Relaxed structures from a DFT study of these cases:
- the reaction O-H* + Ru(EtCp)2 → O-Ru(EtCp)* + EtCpH (Ru(EtCp)2 = bis(ethylcyclopentadienyl)ruthenium) at a full inhibitor layer of (dimethylamino)trimethylsilane (bound by SiMe3(NMe2) + H* → SiC3H9* + C2H7N; 3.0 per nm²), less one molecule per cell, on hydroxylated monoclinic ZrO2(-111), with 4.5 bridging OH per nm²
- bis(ethylcyclopentadienyl)ruthenium adsorbed on a full inhibitor layer of (dimethylamino)trimethylsilane (bound by SiMe3(NMe2) + H* → SiC3H9* + C2H7N; 3.0 per nm²), less one molecule per cell, on hydroxylated monoclinic ZrO2(-111), with 4.5 bridging OH per nm²
- the reaction O-[C3H9Si]* + Ru(EtCp)2 → O-Ru(EtCp)* + [C3H9Si]EtCp (Ru(EtCp)2 = bis(ethylcyclopentadienyl)ruthenium) at a full inhibitor layer of (dimethylamino)trimethylsilane (bound by SiMe3(NMe2) + H* → SiC3H9* + C2H7N; 3.0 per nm²), less one molecule per cell, on hydroxylated monoclinic ZrO2(-111), with 4.5 bridging OH per nm²
- the reaction O-[C3H9Si]* + Ru(EtCp)2 → O-Ru(EtCp)* + [C3H9Si]EtCp (Ru(EtCp)2 = bis(ethylcyclopentadienyl)ruthenium) at a full inhibitor layer of (dimethylamino)trimethylsilane (bound by SiMe3(NMe2) + H* → SiC3H9* + C2H7N; 3.0 per nm²) on hydroxylated monoclinic ZrO2(-111), with 4.5 bridging OH per nm²
- the reaction O-H* + Ru(EtCp)2 → O-Ru(EtCp)* + EtCpH (Ru(EtCp)2 = bis(ethylcyclopentadienyl)ruthenium) at a full inhibitor layer of (dimethylamino)trimethylsilane (bound by SiMe3(NMe2) + H* → SiC3H9* + C2H7N; 3.0 per nm²) on hydroxylated monoclinic ZrO2(-111), with 4.5 bridging OH per nm²
- bis(ethylcyclopentadienyl)ruthenium adsorbed on a full inhibitor layer of (dimethylamino)trimethylsilane (bound by SiMe3(NMe2) + H* → SiC3H9* + C2H7N; 3.0 per nm²) on hydroxylated monoclinic ZrO2(-111), with 4.5 bridging OH per nm²

They can include metastable forms and reference structures, such as a clean host or a free molecule. Learned potentials proposed many of the starting structures, and made any amorphous part.

A slab (C26H62O78RuSi4Zr36), relaxed in r2SCAN+rVV10 with the first 45 atoms held:
207
Lattice="11.9703 0 0 -4.9808 11.1149 0 0 0 32.5" pbc="T T F"
H 0.136 2.003 6.001
H 6.455 5.707 6.001
H 0.808 9.414 6
H 7.439 2.711 6.131
H 1.79 6.416 6.131
H -3.862 10.115 6.135
O -0.314 2.757 6.399
O 6.005 6.461 6.4
O 0.357 10.167 6.4
O 7.946 3.331 6.665
O 2.297 7.037 6.664
O -3.355 10.739 6.665
O 10.665 0.424 7.316
O 5.014 4.129 7.315
O -0.636 7.834 7.316
O 4.149 0.677 7.63
O 8.146 0.699 7.563
Zr 9.684 2.355 7.648
O -1.501 4.382 7.631
O 2.496 4.404 7.561
Zr 4.033 6.059 7.648
O -3.155 8.109 7.562
O 4.819 8.087 7.63
Zr -1.617 9.764 7.648
Zr 3.741 2.632 8.046
Zr -1.91 6.337 8.046
Zr 4.411 10.042 8.046
Zr 6.226 0.108 8.101
Zr 0.575 3.813 8.1
Zr 6.894 7.518 8.101
O 1.751 2.014 8.175
O 8.07 5.719 8.178
O 2.42 9.424 8.178
Zr 0.501 0.4 8.405
Zr 6.821 4.106 8.405
Zr 1.17 7.811 8.405
O 5.89 2.14 8.743
O 0.24 5.845 8.743
O 6.559 9.55 8.743
O -0.659 2.231 9.026
O 5.661 5.936 9.027
O 0.01 9.641 9.027
O 8.57 3.07 9.241
O 2.919 6.775 9.241
O -2.731 10.48 9.241
O 3.793 3.032 9.985
O -1.861 6.714 9.992
O 4.478 10.436 9.985
O 6.682 0.179 10.307
O 1.025 3.89 10.304
O 7.354 7.6 10.317
O 0.249 0.314 10.544
O 6.569 4.029 10.536
O 0.91 7.727 10.542
Zr 5.552 2.038 10.85
Zr -0.098 5.734 10.856
Zr 6.223 9.439 10.858
O 4.251 0.475 11.028
O -1.407 4.165 11.049
O 4.911 7.875 11.018
Zr -0.254 2.322 11.144
Zr 6.048 6.039 11.131
Zr 0.395 9.741 11.156
Zr 8.619 3.538 11.273
Zr 2.959 7.252 11.273
Zr -2.677 10.974 11.258
O 9.764 1.721 11.45
O 4.103 5.456 11.437
O -1.565 9.143 11.409
Zr 8.426 0.155 11.573
Zr 2.766 3.881 11.596
Zr -2.868 7.569 11.596
O 1.819 1.882 11.89
O 8.103 5.56 11.907
O 2.457 9.278 11.892
O 7.302 1.984 12.065
O 1.643 5.698 12.074
O -3.994 9.4 12.107
O 4.568 2.994 12.428
O -1.114 6.628 12.459
O 5.178 10.26 12.455
O -0.14 2.878 13.131
O 6.16 6.606 13.154
O 0.428 10.186 13.17
O -2.283 11.083 13.396
O 8.93 3.627 13.465
O 3.292 7.344 13.47
O 8.13 0.055 13.688
O 2.477 3.789 13.721
O -3.188 7.478 13.72
O 0.191 0.231 14.017
Zr 2.186 9.187 14.039
Zr 1.569 1.744 14.076
Zr 7.862 5.471 14.057
O 0.9 7.626 14.319
Zr -3.559 9.539 14.307
Zr 7.702 2.009 14.375
Zr 4.584 3.328 14.383
Zr 2.079 5.796 14.419
Zr -1.095 7.009 14.422
Zr 5.247 10.74 14.394
O 5.702 1.472 14.477
O 6.618 3.869 14.459
Zr -1.227 3.588 14.615
O 0.094 5.203 14.651
Zr 5.09 7.306 14.665
Zr -0.63 11.007 14.719
O 6.507 8.986 14.832
O 9.841 1.656 14.87
O 4.187 5.381 14.887
O -1.516 8.999 14.915
O 3.359 1.833 15.144
O -2.363 5.41 15.137
O 3.998 9.127 15.098
O 0.427 2.624 15.699
O 6.734 6.284 15.735
O 1.148 10.142 15.702
O -3.026 10.86 15.905
H 1.657 10.868 16.111
H 0.949 3.131 16.329
O 7.628 1.525 16.371
O 2.098 6.151 16.409
H -0.581 7.896 16.787
H 10.737 0.294 16.889
H -1.05 6.151 16.939
H 6.136 3.334 17.022
H 4.541 4.176 17.033
H 9.229 3.887 17.148
H 4.123 6.975 17.225
H 4.43 10.236 17.205
H -1.276 2.871 17.28
Si 6.347 5.843 17.287
C -0.508 6.985 17.396
C 9.885 0.05 17.538
H 4.545 0.744 17.491
C 5.553 4.152 17.455
Si -2.775 10.919 17.524
Si 8.674 1.491 17.627
H -0.377 10.086 17.617
C 9.702 3.067 17.699
H 5.4 8.13 17.701
H 8.765 6.015 17.802
Si 1.284 6.573 17.759
C 5.058 7.095 17.79
H -3.088 8.494 17.78
H 2.301 8.829 17.81
C -0.936 10.976 17.911
H 2.048 2.214 18.036
H 0.436 1.48 18.101
H 7.371 9.359 18.076
C 1.489 1.324 18.337
H -1.038 7.217 18.325
C -3.521 9.377 18.258
C 7.852 5.926 18.393
H 5.437 3.927 18.52
H 5.34 10.967 18.523
H 0.686 4.302 18.574
C 1.982 8.11 18.572
H 9.86 3.432 18.717
H 4.771 6.942 18.836
C 1.316 5.12 18.938
H 2.33 4.725 19.048
H 7.937 5.031 19.012
H -0.825 11.075 18.997
H 7.808 6.791 19.056
H 7.087 0.39 19.183
C 7.671 1.316 19.196
H 2.822 7.916 19.239
H 1.197 8.593 19.164
H 6.967 2.145 19.301
H -3.36 9.291 19.337
H 1.582 1.237 19.424
H 0.953 5.387 19.935
H 6.137 8.362 20.008
H 8.311 1.299 20.082
H 3.907 9.89 20.058
H 5.268 4.233 20.846
H 3.479 5.84 20.808
H 6.265 5.689 20.88
C 5.771 8.928 20.851
C 4.6 9.746 20.873
H 6.924 4.143 21.441
C 6.029 4.768 21.417
H 1.609 7.553 21.698
C 3.443 6.272 21.796
H 7.766 7.379 21.967
H -3.446 8.948 22.126
C 6.403 8.993 22.133
C 4.5 10.326 22.173
C 2.444 7.176 22.269
Ru 4.388 8.157 22.346
C 7.696 8.333 22.5
H 3.722 10.992 22.512
C 5.536 5.079 22.824
C 4.377 6.026 22.855
C 5.607 9.861 22.949
H 5.242 4.145 23.319
H 6.351 5.495 23.423
C 2.751 7.498 23.626
C 3.941 6.792 23.983
C 7.874 8.11 23.996
H 5.806 10.121 23.977
H -3.179 7.558 24.203
H 2.187 8.158 24.266
H 7.031 7.549 24.403
H -4.039 9.059 24.533
H 4.429 6.82 24.946

A slab (C26H62O78RuSi4Zr36), relaxed in r2SCAN+rVV10 with the first 45 atoms held:
207
Lattice="11.9703 0 0 -4.9808 11.1149 0 0 0 32.5" pbc="T T F"
H 0.136 2.003 6.001
H 6.455 5.707 6.001
H 0.808 9.414 6
H 7.439 2.711 6.131
H 1.79 6.416 6.131
H -3.862 10.115 6.135
O -0.314 2.757 6.399
O 6.005 6.461 6.4
O 0.357 10.167 6.4
O 7.946 3.331 6.665
O 2.297 7.037 6.664
O -3.355 10.739 6.665
O 10.665 0.424 7.316
O 5.014 4.129 7.315
O -0.636 7.834 7.316
O 4.149 0.677 7.63
O 8.146 0.699 7.563
Zr 9.684 2.355 7.648
O -1.501 4.382 7.631
O 2.496 4.404 7.561
Zr 4.033 6.059 7.648
O -3.155 8.109 7.562
O 4.819 8.087 7.63
Zr -1.617 9.764 7.648
Zr 3.741 2.632 8.046
Zr -1.91 6.337 8.046
Zr 4.411 10.042 8.046
Zr 6.226 0.108 8.101
Zr 0.575 3.813 8.1
Zr 6.894 7.518 8.101
O 1.751 2.014 8.175
O 8.07 5.719 8.178
O 2.42 9.424 8.178
Zr 0.501 0.4 8.405
Zr 6.821 4.106 8.405
Zr 1.17 7.811 8.405
O 5.89 2.14 8.743
O 0.24 5.845 8.743
O 6.559 9.55 8.743
O -0.659 2.231 9.026
O 5.661 5.936 9.027
O 0.01 9.641 9.027
O 8.57 3.07 9.241
O 2.919 6.775 9.241
O -2.731 10.48 9.241
O 3.792 3.032 9.985
O -1.861 6.713 9.992
O 4.479 10.437 9.985
O 6.681 0.18 10.306
O 1.025 3.89 10.304
O 7.354 7.599 10.317
O 0.25 0.314 10.545
O 6.57 4.03 10.535
O 0.91 7.727 10.542
Zr 5.551 2.039 10.85
Zr -0.098 5.734 10.857
Zr 6.224 9.439 10.858
O 4.251 0.476 11.028
O 4.912 7.875 11.019
Zr -0.253 2.322 11.145
O -1.406 4.165 11.051
Zr 6.048 6.039 11.131
Zr 0.394 9.741 11.154
Zr 8.62 3.539 11.272
Zr 2.959 7.251 11.273
Zr -2.677 10.975 11.258
O 4.103 5.457 11.437
O -1.566 9.142 11.407
O 9.765 1.722 11.452
Zr 8.427 0.157 11.57
Zr 2.765 3.882 11.598
Zr -2.867 7.568 11.596
O 1.818 1.883 11.893
O 8.104 5.559 11.908
O 2.459 9.278 11.89
O 7.303 1.986 12.062
O 1.642 5.697 12.075
O -3.994 9.399 12.107
O 4.568 2.999 12.425
O -1.113 6.627 12.461
O 5.178 10.261 12.453
O -0.141 2.878 13.135
O 6.163 6.607 13.155
O 0.425 10.18 13.166
O -2.281 11.081 13.393
O 8.933 3.625 13.467
O 3.291 7.341 13.468
O 8.131 0.058 13.685
O 2.477 3.79 13.724
O -3.185 7.478 13.72
O 0.19 0.232 14.009
Zr 2.186 9.188 14.032
Zr 1.569 1.742 14.082
Zr 7.865 5.47 14.06
O 0.899 7.629 14.322
Zr -3.559 9.538 14.306
Zr 7.7 2.011 14.372
Zr 4.584 3.33 14.38
Zr 2.081 5.8 14.426
Zr -1.093 7.009 14.424
Zr 5.248 10.742 14.392
O 5.698 1.473 14.457
O 6.619 3.871 14.46
Zr -1.226 3.586 14.62
O 0.099 5.204 14.664
Zr 5.092 7.306 14.665
Zr -0.631 11.009 14.717
O 6.51 8.99 14.838
O 9.836 1.654 14.889
O 4.191 5.382 14.887
O -1.518 8.997 14.93
O 3.362 1.834 15.144
O -2.359 5.409 15.141
O 4.001 9.126 15.086
O 0.42 2.619 15.703
O 6.744 6.285 15.735
O 1.158 10.161 15.687
O -3.031 10.876 15.892
H 1.661 10.902 16.081
O 7.592 1.529 16.364
H 0.937 3.108 16.352
O 2.119 6.191 16.41
H -0.634 7.814 16.839
H 10.694 0.209 17.019
H 6.121 3.356 17.05
H 4.532 4.206 17.042
H -0.976 6.048 17.02
H 4.3 10.22 17.129
H 9.209 3.844 17.169
H 4.157 7.067 17.192
H 10.661 2.816 17.337
Si 6.351 5.862 17.289
H 4.573 0.74 17.456
C 5.54 4.181 17.472
C -0.484 6.919 17.462
Si -2.758 10.925 17.509
Si 8.609 1.463 17.642
H -0.366 10.081 17.599
C 4.788 11.096 17.567
C 9.663 3.024 17.737
H 5.461 8.164 17.725
H -3.022 8.497 17.734
H 1.948 9.036 17.657
Si 1.346 6.648 17.773
C 5.083 7.14 17.778
H 8.768 6.002 17.856
C -0.917 10.98 17.882
H 2.066 2.217 17.99
H 0.456 1.479 18.129
H 7.421 9.314 18.06
C -3.47 9.361 18.231
C 1.518 1.332 18.328
C 7.837 5.942 18.421
H -1.007 7.133 18.399
H 5.414 3.967 18.539
C 1.954 8.285 18.452
H 5.094 10.809 18.577
H 9.8 3.401 18.755
H 1.027 4.381 18.756
H 4.767 6.963 18.809
H 2.953 8.255 18.885
H -0.807 11.09 18.966
H 6.978 0.364 19.132
H 7.89 5.059 19.062
C 1.544 5.299 19.054
H 7.786 6.823 19.063
C 7.589 1.27 19.194
H 2.598 5.047 19.2
H 1.259 8.623 19.228
H 6.913 2.115 19.347
H -3.289 9.262 19.304
H 1.648 1.262 19.411
H 1.136 5.601 20.023
H 8.232 1.176 20.074
H 6.501 10.173 20.081
H 10.622 1.611 20.319
H 5.225 7.956 20.936
C 6.615 10.807 20.947
H 3.583 7.311 20.963
C 11.141 1.04 21.074
H 2.97 9.66 21.166
H 4.936 6.269 21.4
C 4.549 7.287 21.473
H 7.419 8.331 21.892
H -3.008 9.155 21.929
C 3.28 9.959 22.157
C 7.281 10.43 22.157
H 7.489 0.942 22.295
C -0.452 1.506 22.369
C -3.998 9.125 22.404
Ru 5.19 10.919 22.586
C 8.018 0.12 22.753
H -0.652 2.486 22.775
C 4.413 7.72 22.926
C 0.235 0.446 23.036
C 4.007 9.151 23.093
H 3.673 7.082 23.425
H 5.357 7.557 23.455
C -3.832 8.781 23.878
H 0.64 0.49 24.035
H -3.4 7.787 24.001
C 8.591 0.112 24.06
C 4.207 9.947 24.267
H 7.173 8.806 24.389
H -3.173 9.491 24.379
H 8.578 0.93 24.764
H 4.72 9.624 25.161

A slab (C26H62O78RuSi4Zr36), relaxed in r2SCAN+rVV10 with the first 45 atoms held:
207
Lattice="11.9703 0 0 -4.9808 11.1149 0 0 0 32.5" pbc="T T F"
H 0.136 2.003 6.001
H 6.455 5.707 6.001
H 0.808 9.414 6
H 7.439 2.711 6.131
H 1.79 6.416 6.131
H -3.862 10.115 6.135
O -0.314 2.757 6.399
O 6.005 6.461 6.4
O 0.357 10.167 6.4
O 7.946 3.331 6.665
O 2.297 7.037 6.664
O -3.355 10.739 6.665
O 10.665 0.424 7.316
O 5.014 4.129 7.315
O -0.636 7.834 7.316
O 4.149 0.677 7.63
O 8.146 0.699 7.563
Zr 9.684 2.355 7.648
O -1.501 4.382 7.631
O 2.496 4.404 7.561
Zr 4.033 6.059 7.648
O -3.155 8.109 7.562
O 4.819 8.087 7.63
Zr -1.617 9.764 7.648
Zr 3.741 2.632 8.046
Zr -1.91 6.337 8.046
Zr 4.411 10.042 8.046
Zr 6.226 0.108 8.101
Zr 0.575 3.813 8.1
Zr 6.894 7.518 8.101
O 1.751 2.014 8.175
O 8.07 5.719 8.178
O 2.42 9.424 8.178
Zr 0.501 0.4 8.405
Zr 6.821 4.106 8.405
Zr 1.17 7.811 8.405
O 5.89 2.14 8.743
O 0.24 5.845 8.743
O 6.559 9.55 8.743
O -0.659 2.231 9.026
O 5.661 5.936 9.027
O 0.01 9.641 9.027
O 8.57 3.07 9.241
O 2.919 6.775 9.241
O -2.731 10.48 9.241
O 3.792 3.031 9.984
O -1.862 6.712 9.992
O 4.477 10.433 9.987
O 6.682 0.178 10.307
O 1.025 3.89 10.303
O 7.354 7.6 10.318
O 0.25 0.313 10.545
O 6.569 4.028 10.535
O 0.911 7.728 10.542
Zr 5.553 2.038 10.85
Zr -0.098 5.734 10.856
Zr 6.223 9.439 10.859
O 4.252 0.475 11.029
O 4.912 7.875 11.023
Zr -0.255 2.322 11.142
O -1.407 4.165 11.053
Zr 6.049 6.039 11.132
Zr 0.395 9.74 11.158
Zr 8.619 3.536 11.273
Zr 2.959 7.251 11.275
Zr -2.676 10.974 11.257
O 9.763 1.72 11.447
O 4.103 5.456 11.436
O -1.566 9.143 11.405
Zr 8.426 0.155 11.574
Zr 2.767 3.883 11.594
Zr -2.868 7.568 11.597
O 1.818 1.883 11.888
O 8.103 5.557 11.906
O 2.459 9.276 11.896
O 7.301 1.983 12.064
O 1.643 5.698 12.072
O -3.994 9.401 12.111
O 4.568 2.997 12.426
O -1.112 6.63 12.456
O 5.184 10.267 12.457
O -0.145 2.865 13.133
O 6.158 6.599 13.156
O 0.426 10.179 13.172
O -2.285 11.085 13.392
O 8.927 3.619 13.466
O 3.292 7.34 13.474
O 8.128 0.054 13.689
O 2.477 3.79 13.718
O -3.19 7.471 13.719
O 0.199 0.227 14.046
Zr 2.182 9.186 14.041
Zr 1.57 1.747 14.072
Zr 7.862 5.464 14.058
O 0.905 7.619 14.336
Zr -3.554 9.534 14.306
Zr 7.696 2.006 14.38
Zr 4.583 3.328 14.381
Zr 2.08 5.792 14.426
Zr -1.093 7.002 14.419
Zr 5.247 10.738 14.397
O 5.696 1.467 14.47
O 6.615 3.864 14.465
Zr -1.23 3.581 14.618
O 0.093 5.194 14.642
Zr 5.091 7.305 14.669
Zr -0.641 11.006 14.724
O 6.511 8.981 14.838
O 9.838 1.649 14.883
O 4.188 5.381 14.894
O -1.512 8.99 14.895
O 3.357 1.839 15.145
O -2.362 5.402 15.136
O 4 9.13 15.095
O 0.429 2.625 15.701
O 6.745 6.272 15.73
O 1.141 10.14 15.706
O -2.967 10.846 15.904
H 1.648 10.867 16.115
H 0.952 3.144 16.321
O 7.61 1.536 16.376
O 2.085 6.105 16.426
H -0.552 7.922 16.756
H 10.694 0.247 16.948
H -1.099 6.197 16.904
H 6.089 3.385 17.089
H 4.502 4.237 17.09
H 9.217 3.894 17.182
H 4.123 7.043 17.217
H 4.349 10.232 17.244
H 10.672 2.857 17.276
Si 6.34 5.887 17.291
C -0.526 7.008 17.363
H 4.576 0.734 17.515
C 5.513 4.217 17.51
H 5.448 8.213 17.494
Si -2.744 10.911 17.528
C 9.823 0.032 17.584
Si 8.642 1.497 17.643
C 9.689 3.061 17.714
C 5.088 7.204 17.719
H -0.348 10.079 17.67
H 8.749 6.122 17.847
Si 1.239 6.515 17.759
H -3.057 8.486 17.792
H 2.228 8.774 17.893
C -0.912 10.973 17.943
H 2.054 2.208 18.016
H 7.394 9.352 18.02
H 0.449 1.459 18.084
C -3.506 9.371 18.247
C 1.503 1.315 18.324
H -1.055 7.262 18.288
H 0.547 4.238 18.449
C 7.832 5.958 18.415
H 5.407 4.013 18.582
C 1.956 8.011 18.63
H 5.25 10.944 18.579
H 9.871 3.41 18.734
H 4.857 7.188 18.788
C 1.152 5.033 18.896
H 7.95 5.027 18.974
H -0.819 11.091 19.028
H 2.139 4.614 19.107
H 7.739 6.773 19.136
H 7.017 0.427 19.175
C 7.622 1.339 19.201
H 2.828 7.801 19.249
H 6.935 2.181 19.31
H 1.191 8.446 19.282
H -3.387 9.294 19.33
H 1.595 1.24 19.412
H 0.688 5.281 19.855
H 6.136 8.738 19.858
H 8.254 1.298 20.093
H 3.957 5.657 20.202
H 3.717 9.857 20.295
C 5.74 9.045 20.814
H 6.552 5.11 20.934
C 4.465 9.646 21.043
C 3.91 5.896 21.255
H 5.262 2.993 21.368
H 1.892 6.838 21.474
H 7.999 7.625 21.518
H 6.944 2.821 21.877
C 6.202 4.867 21.942
C 2.812 6.509 21.929
H -3.437 9.224 21.994
C 6.013 3.354 22.075
C 6.431 8.939 22.062
C 4.936 5.61 22.213
Ru 4.582 7.768 22.15
C 7.824 8.424 22.245
C 4.36 9.92 22.44
H 6.982 5.204 22.63
H 3.519 10.38 22.935
H 5.674 3.094 23.079
C 5.567 9.484 23.067
C 3.148 6.605 23.313
C 4.453 6.05 23.487
H -2.852 7.488 23.712
C 8.118 7.919 23.652
H 7.393 7.157 23.944
H 2.524 7.015 24.09
H 5.791 9.56 24.119
H 4.985 5.963 24.422
H -3.908 8.728 24.382

A slab (C23H54O78RuSi3Zr36), relaxed in r2SCAN+rVV10 with the first 45 atoms held:
195
Lattice="11.9703 0 0 -4.9808 11.1149 0 0 0 30" pbc="T T F"
H 0.136 2.003 6.001
H 6.455 5.707 6.001
H 0.808 9.414 6
H 7.439 2.711 6.131
H 1.79 6.416 6.131
H -3.862 10.115 6.135
O -0.314 2.757 6.399
O 6.005 6.461 6.4
O 0.357 10.167 6.4
O 7.946 3.331 6.665
O 2.297 7.037 6.664
O -3.355 10.739 6.665
O 10.665 0.424 7.316
O 5.014 4.129 7.315
O -0.636 7.834 7.316
O 4.149 0.677 7.63
O 8.146 0.699 7.563
Zr 9.684 2.355 7.648
O -1.501 4.382 7.631
O 2.496 4.404 7.561
Zr 4.033 6.059 7.648
O -3.155 8.109 7.562
O 4.819 8.087 7.63
Zr -1.617 9.764 7.648
Zr 3.741 2.632 8.046
Zr -1.91 6.337 8.046
Zr 4.411 10.042 8.046
Zr 6.226 0.108 8.101
Zr 0.575 3.813 8.1
Zr 6.894 7.518 8.101
O 1.751 2.014 8.175
O 8.07 5.719 8.178
O 2.42 9.424 8.178
Zr 0.501 0.4 8.405
Zr 6.821 4.106 8.405
Zr 1.17 7.811 8.405
O 5.89 2.14 8.743
O 0.24 5.845 8.743
O 6.559 9.55 8.743
O -0.659 2.231 9.026
O 5.661 5.936 9.027
O 0.01 9.641 9.027
O 8.57 3.07 9.241
O 2.919 6.775 9.241
O -2.731 10.48 9.241
O 3.798 3.029 9.989
O -1.863 6.708 9.989
O 4.467 10.421 9.997
O 6.685 0.177 10.318
O 1.025 3.895 10.297
O 7.352 7.598 10.32
O 0.247 0.311 10.544
O 6.568 4.021 10.536
O 0.915 7.731 10.545
Zr -0.094 5.731 10.85
Zr 5.554 2.036 10.862
Zr 6.218 9.441 10.862
O 4.251 0.474 11.035
Zr -0.262 2.33 11.119
O -1.409 4.163 11.053
Zr 6.055 6.032 11.13
O 4.917 7.878 11.055
Zr 0.396 9.743 11.172
Zr -2.673 10.961 11.246
Zr 8.614 3.525 11.278
Zr 2.956 7.251 11.28
O 9.755 1.719 11.427
O 4.103 5.456 11.416
O -1.568 9.135 11.392
Zr 8.425 0.158 11.599
Zr 2.783 3.895 11.591
Zr -2.868 7.559 11.597
O 1.814 1.89 11.853
O 8.105 5.544 11.906
O 2.466 9.273 11.917
O 7.295 1.976 12.084
O 1.644 5.696 12.066
O -4 9.395 12.118
O -1.113 6.616 12.445
O 4.582 3 12.455
O 5.222 10.318 12.475
O -0.169 2.826 13.122
O 6.126 6.52 13.159
O 0.433 10.184 13.18
O -2.326 11.073 13.364
O 8.915 3.599 13.481
O 3.283 7.317 13.48
O 8.125 0.049 13.723
O 2.482 3.802 13.713
O -3.211 7.43 13.707
Zr 1.559 1.769 13.984
Zr 7.858 5.444 14.061
Zr 2.155 9.18 14.055
O 0.253 0.209 14.271
O 0.905 7.6 14.345
Zr -3.535 9.508 14.304
Zr 7.69 1.998 14.439
Zr 4.574 3.306 14.429
Zr 2.078 5.786 14.448
Zr -1.096 6.962 14.404
Zr 5.25 10.709 14.431
O 6.609 3.858 14.545
O 5.694 1.463 14.559
Zr -1.23 3.552 14.634
O 0.098 5.161 14.621
Zr 5.083 7.275 14.665
O -1.491 8.946 14.739
O 6.488 8.949 14.781
Zr -0.692 10.988 14.757
O 9.859 1.641 14.888
O 4.181 5.362 14.966
O 3.296 1.788 15.076
O 3.98 9.105 15.105
O -2.36 5.374 15.153
O 0.48 2.617 15.697
O 6.802 6.385 15.697
O 1.072 10.119 15.755
O -2.629 10.605 15.982
H 1.032 3.21 16.22
H 1.589 10.839 16.157
H 1.944 0.274 16.369
O 7.734 1.569 16.45
O 2.033 6.102 16.451
H -0.565 8.079 16.68
H 10.95 0.256 16.832
H -1.122 6.357 16.899
H 4.597 10.201 16.997
H 9.723 3.78 17.104
H 5.727 3.23 17.177
H -3.04 8.124 17.181
Si 6.898 6.658 17.321
C -0.535 7.186 17.316
H 4.705 7.918 17.292
H 3.267 4.396 17.372
H 7.453 9.056 17.432
C 5.079 11.092 17.414
H 7.683 4.33 17.493
Si 8.874 1.434 17.619
H -0.949 2.662 17.594
C 4.822 2.782 17.565
C 3.536 3.397 17.69
Si 1.212 6.667 17.744
C 7.97 8.132 17.701
C 9.986 2.955 17.779
H 4.477 6.235 17.797
H 2.27 8.911 17.771
C 5.158 7.087 17.85
H 5.538 0.742 18.123
C 4.724 1.448 18.071
C 7.475 5.127 18.209
H -1.059 7.467 18.233
C 2.656 2.433 18.278
H -2.731 10.553 18.354
H 5.456 10.789 18.396
C 3.383 1.225 18.522
H 1.613 2.586 18.515
C 2.042 8.15 18.522
H 0.367 4.53 18.68
H 9.932 3.388 18.78
H 8.382 5.3 18.79
H 8.19 8.175 18.773
H -0.443 9.801 18.827
H 6.696 4.751 18.876
H 5.178 7.437 18.887
C 1.013 5.336 19.042
H 2.964 7.884 19.039
C -2.154 11.084 19.118
H 7.557 0.14 19.278
C 8.012 1.136 19.251
H 1.368 8.597 19.258
H 7.219 1.865 19.429
H 1.962 4.897 19.353
C -1.078 10.146 19.645
Ru 4.262 2.865 19.681
H 2.123 0.234 19.913
H 0.528 5.761 19.928
H 8.726 1.19 20.078
H -1.52 9.265 20.115
H -0.44 10.647 20.377
H 5.002 5.549 20.611
H 6.868 3.608 20.836
H 1.212 2.132 20.958
C 4.836 4.542 20.963
C 5.821 3.516 21.078
C 3.592 4.007 21.415
H 2.656 4.54 21.457
C 5.18 2.349 21.591
H 5.661 1.402 21.79
C 3.796 2.644 21.807
C 1.34 2.081 22.041
H 3.001 0.699 22.084
H 0.643 1.343 22.439
C 2.777 1.722 22.4
H 1.06 3.053 22.45
H 2.89 1.731 23.491
